Relaxed surfaces of La5Ba2SrGa12 (R-3m)

Miller indices refer to the conventional cell with roughly a = 4.3 Å, c = 105.0 Å. A slab's termination, or an adsorbate's site, needn't be the most stable one. Unless it was free, the lattice is the bulk crystal's, which may come from another functional.

A (0001) slab (2 Ba, 12 Ga, 5 La and 1 Sr atoms), relaxed in r2SCAN+rVV10 with the first 15 atoms held:
20
Lattice="4.3016 0 0 -2.1508 3.7253 0 0 0 46.8511" pbc="T T F"
La 0 0 12.56
Ga 2.151 1.242 14.822
Ga 0 2.484 14.776
La 0 0 17.021
Ga 2.151 1.242 19.243
Ga 0 2.484 19.243
La 0 0 21.468
Ga 2.151 1.242 23.694
Ga 0 2.484 23.693
La 0 0 25.915
Ga 0 2.484 28.114
Ga 2.151 1.242 28.16
La 0 0 30.376
Ga 2.151 1.242 32.499
Ga 0 2.484 32.6
Ba 0 0 7.955
Ga 2.151 1.242 10.268
Ga 0 2.484 10.509
Ba 0 0 35.054
Sr 2.151 1.242 38.962

A (11-20) slab (10 Ba, 60 Ga, 25 La and 5 Sr atoms), relaxed in r2SCAN+rVV10 with the first 20 atoms held:
100
Lattice="7.4506 0 0 2.4835 34.9658 0 0 0 24.4033" pbc="T T F"
La 0 0 12.202
Ga 2.484 2.225 12.202
Ga 4.967 2.225 12.202
La 7.451 4.447 12.202
Ga 2.484 6.646 12.202
Ga 4.967 6.692 12.202
La 7.451 8.908 12.202
Ga 4.967 11.031 12.202
Ga 2.484 11.132 12.202
Ba 7.451 13.568 12.202
Sr 4.967 17.483 12.202
Ba 2.484 21.398 12.202
Ga 7.451 23.834 12.202
Ga 4.967 23.935 12.202
La 2.484 26.058 12.202
Ga 4.967 28.274 12.202
Ga 7.451 28.32 12.202
La 2.484 30.519 12.202
Ga 4.967 32.74 12.202
Ga 7.451 32.741 12.202
Ba 7.261 12.648 7.27
Ba 2.673 22.318 7.27
Ga 4.978 10.12 7.661
Ga 4.957 24.846 7.661
Ga 2.487 2.58 7.837
Ga 2.487 6.252 7.769
Ga 4.959 7.081 7.806
La 7.67 8.626 7.812
Ga 2.565 10.868 7.788
Ga 7.369 24.098 7.788
La 2.264 26.339 7.812
Ga 4.975 27.885 7.806
Ga 7.447 28.714 7.769
Ga 7.448 32.386 7.837
La 0 0 7.925
Ga 4.957 2.127 7.88
La 7.352 4.439 7.889
La 2.582 30.527 7.889
Ga 4.977 32.839 7.88
Sr 4.967 17.483 8.019
Ba 3.749 13.372 9.822
Ba 6.186 21.594 9.822
La 3.725 0 10.035
Ga 1.261 2.167 10.033
Ga 6.215 2.236 10.041
Ga 1.258 6.638 10.039
Ga 6.211 6.602 10.026
Ga 6.182 10.949 9.965
Ga 1.237 10.995 9.97
Ga 3.753 24.017 9.965
Ga 8.697 23.971 9.97
Ga 8.676 28.328 10.039
Ga 3.724 28.363 10.026
Ga 3.72 32.73 10.041
Ga 8.674 32.799 10.033
La 3.767 4.451 10.136
Sr 1.242 17.483 10.055
La 6.167 30.515 10.136
La 3.659 8.824 10.203
La 6.275 26.142 10.203
La 3.659 8.824 14.2
La 6.275 26.142 14.2
La 3.767 4.451 14.268
Sr 1.242 17.483 14.349
La 6.167 30.515 14.268
La 3.725 0 14.368
Ga 1.261 2.167 14.37
Ga 6.215 2.236 14.363
Ga 1.258 6.638 14.364
Ga 6.211 6.602 14.377
Ga 6.182 10.949 14.438
Ga 1.237 10.995 14.433
Ga 3.753 24.017 14.438
Ga 8.697 23.971 14.433
Ga 8.676 28.328 14.364
Ga 3.724 28.363 14.377
Ga 3.72 32.73 14.363
Ga 8.674 32.799 14.37
Ba 3.749 13.372 14.581
Ba 6.186 21.594 14.581
Sr 4.967 17.483 16.384
La 0 0 16.479
Ga 4.957 2.127 16.523
La 7.352 4.439 16.514
La 2.582 30.527 16.514
Ga 4.977 32.839 16.523
Ga 2.487 2.58 16.566
Ga 2.487 6.252 16.634
Ga 4.959 7.081 16.597
La 7.67 8.626 16.591
Ga 2.565 10.868 16.616
Ga 7.369 24.098 16.616
La 2.264 26.339 16.591
Ga 4.975 27.885 16.597
Ga 7.447 28.714 16.634
Ga 7.448 32.386 16.566
Ga 4.978 10.12 16.742
Ga 4.957 24.846 16.742
Ba 7.261 12.648 17.133
Ba 2.673 22.318 17.133

A (1 1 -2 12) slab (10 Ba, 60 Ga, 25 La and 5 Sr atoms), relaxed in r2SCAN+rVV10 with the first 60 atoms held:
100
Lattice="7.4506 0 0 2.4835 36.0087 0 0 0 30.6376" pbc="T T F"
La 6.209 25.01 12.168
La 2.484 34.16 12.204
Ga 2.484 0.287 12.73
Ga 4.967 0.332 12.741
Ga 7.451 18.005 12.659
Ga 4.967 18.103 12.683
Ga 3.725 27.168 12.699
Ga 8.692 27.167 12.699
Sr 1.242 11.324 13.23
La 2.484 20.164 13.19
La 6.209 29.328 13.23
La 7.451 2.484 13.27
Ga 4.967 22.316 13.72
Ga 7.451 22.361 13.731
Ga 4.967 4.545 13.777
Ga 2.484 4.643 13.801
Ga 3.725 31.489 13.762
Ga 8.692 31.489 13.762
Ba 6.209 15.125 14.166
La 2.484 24.496 14.256
La 6.209 33.647 14.293
Ba 7.451 7.009 14.383
Ga 3.725 17.491 14.748
Ga 1.242 17.589 14.772
Ga 4.967 26.653 14.787
Ga 7.451 26.654 14.787
Ga 3.725 35.826 14.829
Ga 8.692 35.782 14.818
Sr 4.967 10.81 15.319
La 6.209 19.65 15.279
La 2.484 28.814 15.319
La 3.725 1.97 15.359
Ga 3.725 21.847 15.819
Ga 8.692 21.802 15.808
Ga 1.242 4.031 15.866
Ga 6.209 4.129 15.89
Ga 4.967 30.975 15.85
Ga 7.451 30.975 15.851
Ba 2.484 14.611 16.254
La 6.209 23.982 16.345
La 2.484 33.133 16.381
Ba 3.725 6.495 16.472
Ga 7.451 16.977 16.836
Ga 4.967 17.075 16.86
Ga 3.725 26.14 16.876
Ga 8.692 26.139 16.876
Ga 4.967 35.268 16.907
Ga 7.451 35.313 16.918
La 7.451 1.456 17.447
Sr 1.242 10.296 17.407
La 2.484 19.137 17.368
La 6.209 28.301 17.407
Ga 4.967 21.288 17.897
Ga 7.451 21.333 17.908
Ga 3.725 30.462 17.939
Ga 8.692 30.461 17.939
Ga 4.967 3.517 17.954
Ga 2.484 3.615 17.978
La 2.484 23.468 18.433
La 6.209 32.619 18.47
Ba 2.659 17.931 7.45
Ga 7.351 19.423 8.399
Ga 4.958 20.236 8.491
La 2.248 21.582 8.991
Sr 1.451 12.925 9.089
Ga 5.006 23.021 9.358
Ga 7.465 23.909 9.479
Ba 6.167 16.512 9.712
La 2.619 25.56 10.07
Ga 7.48 27.334 10.423
Ga 3.755 18.771 10.486
Ga 8.675 18.799 10.496
Ga 4.979 27.937 10.618
La 2.418 29.803 11.141
Sr 5.082 11.995 11.186
La 6.258 20.741 11.301
Ga 3.736 22.933 11.624
Ga 8.678 22.907 11.628
Ga 4.936 31.764 11.556
Ga 7.436 32.153 11.697
Ba 2.487 15.807 11.931
Ba 7.427 5.781 18.7
Ga 4.982 25.475 18.94
Ga 3.738 34.715 19.007
Ga 8.68 34.697 19.01
Ga 7.482 25.871 19.085
La 3.675 0.868 19.334
La 2.55 27.823 19.497
Ga 7.439 29.678 20.021
Ga 1.242 2.784 20.161
Ga 6.161 2.884 20.19
Ga 4.939 30.295 20.216
La 2.337 32.05 20.565
Ba 3.705 4.987 20.922
Ga 4.947 33.679 21.159
Ga 7.402 34.554 21.253
La 2.71 35.979 21.646
Ga 4.929 1.235 22.167
Ga 2.549 2.13 22.283
Ba 7.167 3.426 23.266

A (11-26) slab (10 Ba, 60 Ga, 25 La and 5 Sr atoms), relaxed in r2SCAN+rVV10 with the first 42 atoms held:
100
Lattice="7.4506 0 0 2.4835 35.2294 0 0 0 27.6523" pbc="T T F"
Sr 4.967 15.776 11.691
La 6.209 33.391 11.691
Ga 1.242 0.37 11.963
Ga 6.209 0.37 11.963
La 3.725 2.575 12.234
Ba 2.484 19.662 12.169
Ga 1.242 4.804 12.509
Ga 6.209 4.758 12.503
Ga 7.451 22.08 12.467
Ga 4.967 22.18 12.479
La 2.484 24.287 12.738
La 3.725 7.003 12.779
Ga 1.242 9.11 13.038
Ga 4.967 26.486 13.009
Ga 7.451 26.532 13.015
Ga 6.209 9.21 13.051
Ba 3.725 11.628 13.348
La 2.484 28.715 13.283
Ga 4.967 30.92 13.554
Ga 7.451 30.92 13.555
Sr 1.242 15.514 13.826
La 2.484 33.128 13.826
Ga 2.484 0.107 14.098
Ga 4.967 0.108 14.098
Ba 6.209 19.399 14.304
La 7.451 2.313 14.369
Ga 2.484 4.495 14.638
Ga 4.967 4.541 14.643
Ga 3.725 21.817 14.602
Ga 8.692 21.917 14.614
La 7.451 6.74 14.914
La 6.209 24.024 14.873
Ga 8.692 26.224 15.144
Ga 3.725 26.27 15.149
Ga 4.967 8.848 15.173
Ga 2.484 8.948 15.185
La 6.209 28.452 15.418
Ba 7.451 11.366 15.483
Ga 3.725 30.658 15.689
Ga 8.692 30.657 15.689
Sr 4.967 15.251 15.961
La 6.209 32.866 15.961
Ba 2.66 21.381 7.323
Ga 7.331 22.947 8.085
Ga 4.942 23.788 8.074
La 2.221 25.191 8.414
Ga 4.98 26.666 8.599
Ga 7.428 27.611 8.661
La 2.623 29.259 9.002
Ga 7.429 30.968 9.15
Ga 4.969 31.719 9.244
Sr 1.282 16.272 9.649
La 2.42 33.617 9.563
Ga 2.465 0.338 9.732
Ga 4.965 0.888 9.818
Ba 6.179 20.206 9.77
La 7.51 2.812 10.1
Ga 3.748 22.544 10.245
Ga 8.678 22.557 10.242
Ga 4.983 4.761 10.27
Ga 2.468 5.279 10.348
La 7.36 7.182 10.639
Ba 7.543 11.489 10.642
Ga 2.459 9.059 10.743
La 6.256 24.625 10.796
Ga 4.894 9.473 10.9
Ga 3.716 26.837 10.86
Ga 8.659 26.816 10.864
La 6.143 28.963 11.274
Ga 3.724 31.141 11.394
Ga 8.671 31.234 11.391
Ga 3.747 35.023 16.261
Ga 8.694 35.116 16.258
La 3.791 2.064 16.379
Ga 1.275 4.211 16.789
Ga 6.219 4.19 16.792
Ga 5.04 21.554 16.752
La 3.678 6.402 16.856
Ga 7.475 21.969 16.909
Ba 2.391 19.539 17.01
La 2.574 23.845 17.013
Ga 7.466 25.748 17.304
Ga 1.256 8.47 17.411
Ga 6.186 8.484 17.407
Ga 4.951 26.267 17.383
La 2.424 28.215 17.553
Ga 4.97 30.139 17.835
Ba 3.756 10.822 17.883
Ga 7.469 30.69 17.92
Sr 1.202 14.755 18.004
La 2.547 32.64 18.089
Ga 7.448 34.538 18.408
Ga 2.505 0.059 18.502
La 7.311 1.768 18.651
Ga 2.507 3.417 18.991
Ga 4.955 4.362 19.053
La 7.713 5.837 19.238
Ga 4.993 7.239 19.578
Ga 2.603 8.081 19.568
Ba 7.274 9.646 20.329

A (0 1 -1 11) slab (6 Ba, 36 Ga, 15 La and 3 Sr atoms), relaxed in r2SCAN+rVV10 with the first 22 atoms held:
60
Lattice="4.3016 0 0 2.1508 37.5392 0 0 0 25.944" pbc="T T F"
Ga 2.151 5.305 11.104
Ga 2.151 33.286 11.37
La 4.302 2.875 11.488
Ga 4.302 23.668 11.612
La 4.302 30.761 11.717
Ga 2.151 0.316 11.822
La 2.151 21.108 11.945
Ga 2.151 28.237 12.064
Ga 4.302 18.679 12.329
Ga 2.151 37.447 12.995
Ba 4.302 7.216 13.184
Ga 4.302 27.785 13.221
La 4.302 34.904 13.335
Ga 2.151 18.134 13.449
Ga 2.151 4.495 13.454
Sr 2.151 11.314 13.452
La 2.151 25.264 13.569
Ba 4.302 15.412 13.72
Ga 2.151 32.382 13.683
Ga 4.302 22.721 13.908
Ga 4.302 3.949 14.574
Ga 4.302 31.931 14.84
Ga 4.302 34.469 7.877
Ga 2.151 24.951 8.123
La 2.151 4.085 8.159
La 2.151 32.119 8.175
Ga 4.302 1.952 8.429
La 4.302 22.583 8.414
Ga 4.302 29.914 8.663
Ga 2.151 20.407 8.837
Ga 2.151 1.265 9.527
Ba 2.15 8.349 9.472
Ga 2.151 29.203 9.724
Ga 4.301 5.758 9.796
La 2.151 36.238 9.818
Ga 4.302 19.697 9.955
Sr 4.295 12.618 10.089
Ba 2.152 17.05 10.07
La 4.302 26.65 10.077
Ga 4.302 33.757 10.243
Ga 2.151 24.148 10.476
La 2.151 1.476 14.711
Ga 2.151 22.281 15.055
La 2.151 29.37 15.215
Ga 2.151 36.602 15.398
La 4.302 19.739 15.453
Ga 4.302 26.833 15.57
Ga 2.151 17.322 15.85
Ga 4.301 35.73 16.491
Ga 2.151 26.103 16.617
Sr 4.295 9.868 16.811
Ga 4.303 16.541 16.78
La 2.151 33.444 16.852
Ga 4.303 1.269 17.081
Ba 2.15 4.167 17.073
La 4.301 23.876 17.097
Ga 4.301 31.122 17.188
Ga 2.151 21.514 17.411
Ba 2.151 14.218 17.565
Ga 2.152 0.327 17.873

A (11-29) slab (10 Ba, 60 Ga, 25 La and 5 Sr atoms), relaxed in r2SCAN+rVV10 with the first 49 atoms held:
100
Lattice="7.4506 0 0 -1.2418 35.5562 0 0 0 29.1849" pbc="T T F"
Ba 2.484 17.92 12.13
Ga 1.242 29.465 12.073
Ga 1.242 7.335 12.364
Ga 6.209 7.434 12.382
La 6.209 31.653 12.477
Ga 0 20.316 12.572
Ga 4.967 20.415 12.591
Ba 3.725 9.83 12.825
Ga 1.242 33.841 12.881
Ga 3.725 33.842 12.881
La 2.484 22.503 12.976
La 0 0.47 13.284
Ga 0 24.727 13.386
Ga 4.967 24.682 13.378
Sr 1.242 13.68 13.535
Ga 2.484 2.632 13.683
Ga 4.967 2.678 13.692
La 2.484 26.89 13.785
La 0 4.857 14.094
Ba 6.209 17.529 14.245
Ga 0 29.075 14.189
Ga 4.967 29.074 14.189
Ga 4.967 6.945 14.479
Ga 2.484 7.044 14.497
La 2.484 31.263 14.592
Ga 3.725 19.926 14.687
Ga 1.242 20.024 14.706
Ba 0 9.44 14.94
Ga 0 33.451 14.996
Ga 4.967 33.451 14.996
La 6.209 22.112 15.091
La 3.725 0.08 15.399
Ga 1.242 24.292 15.493
Ga 3.725 24.337 15.502
Sr 4.967 13.29 15.65
Ga 6.209 2.242 15.798
Ga 1.242 2.287 15.807
La 6.209 26.499 15.901
La 3.725 4.467 16.209
Ga 1.242 28.684 16.304
Ga 3.725 28.684 16.304
Ba 2.484 17.139 16.36
Ga 1.242 6.555 16.594
Ga 6.209 6.654 16.613
La 6.209 30.872 16.708
Ga 0 19.535 16.803
Ga 4.967 19.634 16.821
Ba 3.725 9.05 17.055
Ga 3.725 33.061 17.111
Ba 2.646 19.89 7.411
Ga -0.118 21.434 8.26
Ga 4.941 22.257 8.298
La 2.229 23.656 8.719
Ga 4.985 25.124 8.978
Ga -0.019 26.068 9.107
Sr 1.489 14.913 9.342
La 2.635 27.683 9.544
Ba 6.17 18.605 9.75
Ga 0.002 29.384 9.806
Ga 4.985 30.112 9.938
Ga 1.227 20.92 10.384
Ga 3.75 20.923 10.387
La 2.416 31.982 10.369
Ga 4.936 33.944 10.651
Ga -0.014 34.42 10.781
La 6.256 22.96 11.056
La 3.761 0.83 11.172
Ga 1.213 25.131 11.256
Ga 3.723 25.165 11.253
Ga 1.256 2.886 11.504
Sr 5.107 14.208 11.491
Ga 6.196 3.165 11.565
La 6.151 27.255 11.799
La 3.721 5.223 11.996
Ga 3.735 29.421 12.046
Ga 1.232 33.102 17.137
La 2.489 21.745 17.189
La -1.184 35.266 17.382
Ga 0.014 23.812 17.621
Sr 1.174 12.723 17.695
Ga 4.953 24.078 17.678
Ga 2.486 1.801 17.929
Ga 4.995 1.828 17.925
La 2.448 26.138 18.013
La -0.054 4.009 18.124
Ga 4.981 28.11 18.405
Ga 0.031 28.581 18.533
Ga 4.966 6.042 18.82
Ga 2.446 6.059 18.82
La 2.552 30.541 18.816
Ga -0.018 32.406 19.249
Ba 0.002 8.288 19.426
Ga 4.966 33.144 19.381
La 2.32 34.824 19.639
Ga 6.221 0.86 20.078
Ga 1.207 1.808 20.185
La 3.977 3.251 20.467
Ga 1.228 4.585 20.904
Ga 6.296 5.473 20.961
Ba 3.474 6.857 21.846

A (11-23) slab (10 Ba, 60 Ga, 25 La and 5 Sr atoms), relaxed in r2SCAN+rVV10 with the first 36 atoms held:
100
Lattice="7.4506 0 0 -1.2418 35.0319 0 0 0 26.2934" pbc="T T F"
Ga 2.484 6.105 11.288
Ga 4.967 6.151 11.291
La 0 8.363 11.427
Ga 4.967 10.482 11.557
Ga 2.484 10.583 11.563
Ba 0 13.014 11.713
Sr 4.967 16.922 11.953
Ba 2.484 20.829 12.194
Ga 0 23.261 12.343
Ga 4.967 23.361 12.349
La 2.484 25.48 12.48
Ga 0 27.738 12.619
Ga 4.967 27.692 12.616
La 2.484 29.933 12.754
Ga 0 32.151 12.89
Ga 4.967 32.15 12.89
La 2.484 34.372 13.027
Ga 1.242 1.561 13.163
Ga 6.209 1.56 13.163
La 3.725 3.778 13.3
Ga 1.242 6.019 13.437
Ga 6.209 5.973 13.435
La 3.725 8.231 13.573
Ga 1.242 10.35 13.704
Ga 6.209 10.451 13.71
Ba 3.725 12.882 13.86
Sr 1.242 16.79 14.1
Ba 6.209 20.697 14.34
Ga 3.725 23.129 14.49
Ga 1.242 23.229 14.496
La 6.209 25.348 14.626
Ga 1.242 27.56 14.762
Ga 3.725 27.606 14.765
La 6.209 29.801 14.9
Ga 1.242 32.018 15.037
Ga 3.725 32.019 15.037
Ba 2.67 22.261 7.255
Ga -0.117 23.858 7.916
Ga 4.946 24.708 7.853
La 2.223 26.127 8.106
Ga 4.986 27.61 8.206
Ga -0.017 28.56 8.203
La 2.632 30.225 8.446
Ga -0.012 31.931 8.488
Ga 4.99 32.73 8.551
La 2.412 34.586 8.736
Ga 6.206 1.436 8.786
Ga 1.22 2.129 8.851
La 3.789 4.007 9.008
Ga 1.244 5.91 9.07
Ga 6.19 6.478 9.099
Ba 3.792 12.666 9.069
La 3.632 8.393 9.279
Ga 6.179 10.284 9.267
Ga 1.165 10.698 9.394
Sr 1.314 17.145 9.846
Ba 6.191 21.222 9.768
Ga 1.231 23.607 10.092
Ga 3.753 23.586 10.096
Ga 3.718 27.917 10.448
La 6.258 25.699 10.518
Ga 1.21 27.892 10.454
La 6.148 30.058 10.732
Ga 3.735 32.231 10.719
Ga 1.233 32.317 10.713
La -1.195 34.482 10.948
Ga 2.48 1.609 10.987
Ga 4.974 1.718 10.995
La -0.052 3.891 11.203
La 6.15 34.256 15.111
Ga 4.973 1.389 15.338
Ga 2.473 1.48 15.332
La 0.057 3.654 15.332
La -0.06 8.016 15.537
Ga 2.487 5.795 15.607
Ga 4.993 5.829 15.601
Ga 2.452 10.084 15.947
Ga 4.962 10.132 15.959
Sr 4.968 16.625 16.185
Ba 0.022 12.478 16.283
Ga 5.041 23.004 16.649
Ga 0.025 23.412 16.778
La 2.57 25.302 16.775
Ga 0.013 27.228 16.948
Ba 2.406 20.997 17.028
Ga 4.951 27.745 16.995
La 2.425 29.701 17.041
Ga 4.967 31.635 17.209
Ga -0.001 32.249 17.244
La 2.549 34.147 17.311
Ga 1.215 0.983 17.495
Ga 6.215 1.767 17.562
La 3.583 3.489 17.603
Ga 6.217 5.178 17.845
Ga 1.213 6.122 17.851
La 3.965 7.608 17.954
Ga 6.295 9.845 18.131
Ga 1.251 9.045 18.199
Sr 1.304 16.327 18.204
Ba 3.514 11.561 18.77

A (11-23) slab (10 Ba, 60 Ga, 25 La and 5 Sr atoms), relaxed in r2SCAN+rVV10 with the first 37 atoms held:
100
Lattice="7.4506 0 0 -1.2418 35.0319 0 0 0 26.3988" pbc="T T F"
Sr 4.967 16.922 11.393
Ba 2.484 20.829 11.634
Ga 0 23.261 11.783
Ga 4.967 23.361 11.789
La 2.484 25.48 11.92
Ga 0 27.738 12.059
Ga 4.967 27.692 12.056
La 2.484 29.933 12.194
Ga 0 32.151 12.33
Ga 4.967 32.15 12.33
La 2.484 34.372 12.467
Ga 1.242 1.561 12.603
Ga 6.209 1.56 12.603
La 3.725 3.778 12.74
Ga 1.242 6.019 12.877
Ga 6.209 5.973 12.875
La 3.725 8.231 13.013
Ga 1.242 10.35 13.144
Ga 6.209 10.451 13.15
Ba 3.725 12.882 13.3
Sr 1.242 16.79 13.54
Ba 6.209 20.697 13.78
Ga 3.725 23.129 13.93
Ga 1.242 23.229 13.936
La 6.209 25.348 14.066
Ga 1.242 27.56 14.202
Ga 3.725 27.606 14.205
La 6.209 29.801 14.34
Ga 1.242 32.018 14.477
Ga 3.725 32.019 14.477
La 6.209 34.24 14.613
Ga 2.484 1.428 14.75
Ga 4.967 1.429 14.75
La 0 3.646 14.886
Ga 2.484 5.841 15.021
Ga 4.967 5.887 15.024
La 0 8.099 15.16
Ga 5.014 32.261 8.04
Ga 0.004 32.742 8.006
La 2.49 30.298 8.099
Ga 1.211 1.606 8.239
La 2.538 34.699 8.199
Ga 6.206 2.347 8.256
Ba 3.524 12.198 8.292
La 3.568 4.031 8.433
Ga 6.216 5.721 8.4
Ga 1.209 6.666 8.507
Ga 1.254 9.625 8.53
La 3.963 8.16 8.603
Ga 6.305 10.415 8.713
Ba 6.216 21.463 9.033
Sr 1.272 16.991 9.36
Ga 3.692 23.526 9.59
Ga 1.241 23.604 9.565
La 6.197 25.665 9.808
Ga 1.225 27.979 9.844
Ga 3.758 28.004 9.86
La 6.23 30.06 10.042
Ga 1.218 32.273 10.178
Ga 3.736 32.354 10.184
Ga 2.474 1.735 10.439
Ga 4.979 1.652 10.42
La 6.181 34.527 10.401
La 0.051 3.909 10.734
Ga 2.484 6.075 10.697
Ga 4.989 6.097 10.708
Ga 2.452 10.384 10.889
Ga 4.963 10.41 10.888
Ba 0.018 12.806 10.858
La -0.054 8.265 11.045
Ga 2.475 10.275 15.327
Ga 4.965 10.256 15.321
Ba 0.029 12.677 15.583
Sr 4.88 16.738 15.705
La 2.519 25.219 15.894
Ga 4.983 23.127 16.182
Ga -0.005 23.282 16.199
Ga 0.034 27.333 16.349
Ga 5.006 27.461 16.328
Ba 2.448 20.94 16.423
La 2.478 29.583 16.625
Ga 4.968 31.806 16.629
Ga 0.02 31.906 16.658
La 2.491 34.082 16.751
Ga 1.245 1.232 16.904
Ga 6.188 1.358 16.928
La 3.701 3.504 17.037
Ga 6.183 5.6 17.208
Ga 1.248 5.834 17.207
La 3.771 7.879 17.316
Ga 6.246 10.077 17.501
Ga 1.247 9.818 17.561
Sr 1.152 16.673 17.732
Ba 3.674 12.077 18.072
Ga 3.675 26.842 18.347
Ga 3.733 23.726 18.463
Ga 1.251 23.778 18.49
La 6.206 25.424 18.526
Ga 1.316 26.728 18.516
Ba 6.225 21.451 18.815

A (11-29) slab (10 Ba, 60 Ga, 25 La and 5 Sr atoms), relaxed in r2SCAN+rVV10 with the first 37 atoms held:
100
Lattice="7.4506 0 0 -1.2418 35.5562 0 0 0 26.227" pbc="T T F"
Ga 0 21.877 11.168
Ga 4.967 21.976 11.186
Ba 3.725 11.391 11.42
Ga 1.242 35.402 11.476
Ga 3.725 35.403 11.477
La 2.484 24.064 11.571
La 0 2.031 11.88
Ga 4.967 26.243 11.973
Ga 0 26.289 11.982
Sr 1.242 15.241 12.13
Ga 2.484 4.194 12.279
Ga 4.967 4.239 12.287
La 2.484 28.451 12.381
La 0 6.418 12.689
Ba 6.209 19.091 12.841
Ga 0 30.636 12.784
Ga 4.967 30.635 12.784
Ga 4.967 8.506 13.075
Ga 2.484 8.605 13.093
La 2.484 32.824 13.188
Ga 3.725 21.487 13.283
Ga 1.242 21.586 13.301
Ba 0 11.001 13.535
Ga 0 35.013 13.592
Ga 4.967 35.012 13.592
La 6.209 23.673 13.686
La 3.725 1.641 13.995
Ga 1.242 25.853 14.088
Ga 3.725 25.898 14.097
Sr 4.967 14.851 14.245
Ga 1.242 3.849 14.402
Ga 6.209 3.803 14.394
La 6.209 28.06 14.496
La 3.725 6.028 14.804
Ga 1.242 30.245 14.899
Ga 3.725 30.246 14.899
Ba 2.484 18.7 14.956
Ga 2.482 6.023 7.872
Sr 1.267 16.063 8.077
Ba 6.211 20.49 8.182
La 2.47 29.263 8.339
Ga 4.643 5.017 8.386
La 7.197 7.119 8.437
Ga 4.985 31.244 8.524
Ga 2.446 8.724 8.62
Ga 0.001 31.59 8.566
Ba 0.149 11.324 8.692
Ga 4.847 9.366 8.795
Ga 1.268 22.491 9.016
Ga 3.728 22.54 8.99
La 2.519 33.582 8.966
Ga 1.239 0.025 9.28
Ga 6.208 0.321 9.364
La 6.208 24.538 9.494
La 3.659 2.314 9.731
Ga 1.228 26.781 9.824
Ga 3.762 26.801 9.82
Ga 6.269 4.573 10.148
Ga 1.357 4.901 10.136
Sr 5.038 15.598 10.051
La 6.223 28.819 10.278
Ba 2.485 19.598 10.539
Ga 1.232 30.999 10.674
Ga 3.733 31.054 10.679
La 3.768 6.823 10.83
Ga 1.24 8.957 10.914
Ga 6.19 8.964 10.909
La 6.185 33.191 11.126
Ga 1.253 8.118 15.231
Ga 6.212 8.161 15.236
La 6.232 32.457 15.249
Ga 0.02 21.132 15.465
Ga 4.97 21.146 15.461
La 2.443 23.263 15.55
Ga 1.234 34.593 15.696
Ga 3.735 34.646 15.701
Ba 3.735 10.462 15.854
La -0.014 1.269 16.098
Ga 4.848 25.185 16.242
Ga -0.06 25.513 16.226
Sr 1.151 14.395 16.356
Ga 2.449 3.285 16.555
Ga 4.981 3.301 16.551
La 2.55 27.779 16.642
La 0.003 5.522 16.891
Ga 0.001 29.771 17.011
Ga 4.971 30.064 17.095
Ga 2.497 7.5 17.418
Ga 4.95 7.558 17.397
La 2.448 32.065 17.41
Ba 6.08 18.805 17.645
Ga 1.364 20.722 17.589
Ga 3.768 21.353 17.761
Ga 4.965 34.057 17.811
La 6.462 22.975 17.94
Ga -0.018 34.399 17.852
La 3.738 0.822 18.037
Ga 1.572 25.078 17.987
Ba 0.027 9.469 18.229
Ga 3.724 24.059 18.515

A (1 1 -2 12) slab (10 Ba, 60 Ga, 25 La and 5 Sr atoms), relaxed in r2SCAN+rVV10 with the first 36 atoms held:
100
Lattice="7.4506 0 0 2.4835 36.0087 0 0 0 26.2061" pbc="T T F"
Ga 2.484 1.133 11.546
Ga 4.967 1.133 11.546
Ga 3.725 28.014 11.515
Ga 8.692 27.969 11.504
Ga 1.242 10.198 11.562
Ga 6.209 10.296 11.586
Ba 2.484 20.778 11.95
La 6.209 30.149 12.041
La 7.451 3.291 12.077
Ba 3.725 12.661 12.168
Ga 7.451 23.144 12.532
Ga 2.484 5.426 12.602
Ga 4.967 5.47 12.613
Ga 4.967 23.241 12.556
Ga 3.725 32.307 12.571
Ga 8.692 32.306 12.571
La 7.451 7.622 13.143
Sr 1.242 16.463 13.103
La 2.484 25.303 13.063
La 6.209 34.467 13.103
Ga 1.242 0.619 13.635
Ga 6.209 0.619 13.635
Ga 4.967 27.455 13.593
Ga 7.451 27.5 13.604
Ga 4.967 9.684 13.65
Ga 2.484 9.782 13.674
Ba 6.209 20.264 14.038
La 2.484 29.635 14.129
La 3.725 2.777 14.166
Ba 7.451 12.148 14.256
Ga 3.725 22.63 14.62
Ga 8.692 22.728 14.645
Ga 6.209 4.912 14.691
Ga 1.242 4.957 14.702
Ga 4.967 31.792 14.66
Ga 7.451 31.793 14.66
Ba 3.698 12.523 7.236
La 7.451 4.394 8.064
Ga 2.489 6.453 8.375
Ga 4.973 6.481 8.385
Ga 7.376 25.309 8.43
Ga 2.686 35.933 8.352
Ga 4.992 25.136 8.464
Ga 2.947 33.353 8.513
La 2.495 26.536 8.807
Sr 1.373 17.262 8.944
La 7.46 8.596 8.984
La 6.174 35.505 9.076
Ga 6.134 1.748 9.333
Ba 6.262 22.077 9.328
Ga 4.976 28.199 9.313
Ga 7.45 28.165 9.277
Ga 1.358 1.882 9.4
Ga 5.001 10.743 9.444
Ga 2.462 10.741 9.458
Ba 7.465 13.026 9.802
La 2.465 30.58 9.913
La 3.763 3.802 10.036
Ga 3.706 23.918 10.408
Ga 8.705 24.031 10.434
Ga 4.902 32.969 10.442
Ga 1.27 5.966 10.529
Ga 6.204 5.954 10.526
Ga 7.504 32.983 10.462
La 3.738 8.133 11.041
Sr 5.056 16.906 10.986
La 2.451 35.028 11.232
La 6.2 25.849 11.288
La 3.735 7.076 14.918
La 2.516 33.906 14.974
Sr 4.878 16.019 15.22
La 6.197 24.792 15.165
Ga 3.73 26.971 15.68
Ga 8.665 26.96 15.677
Ga 4.913 35.951 15.744
Ga 1.229 8.894 15.772
Ga 6.228 9.007 15.798
Ga 7.516 35.965 15.764
La 6.171 29.123 16.17
La 7.469 2.346 16.294
Ba 2.469 19.899 16.404
Ga 7.472 22.185 16.748
Ga 4.933 22.183 16.762
Ga 8.576 31.044 16.806
Ga 4.958 4.727 16.893
Ga 2.484 4.761 16.929
Ba 3.672 10.848 16.878
Ga 3.8 31.177 16.873
La 6.244 33.429 17.13
La 2.474 24.329 17.222
Sr 1.11 15.664 17.263
La 7.439 6.389 17.399
Ga 4.942 7.79 17.742
Ga 9.47 35.581 17.693
Ga 2.559 7.617 17.776
Ga 4.961 26.444 17.821
Ga 7.445 26.472 17.831
Ga 2.282 33.001 17.855
La 2.483 28.532 18.142
Ba 6.236 20.402 18.97
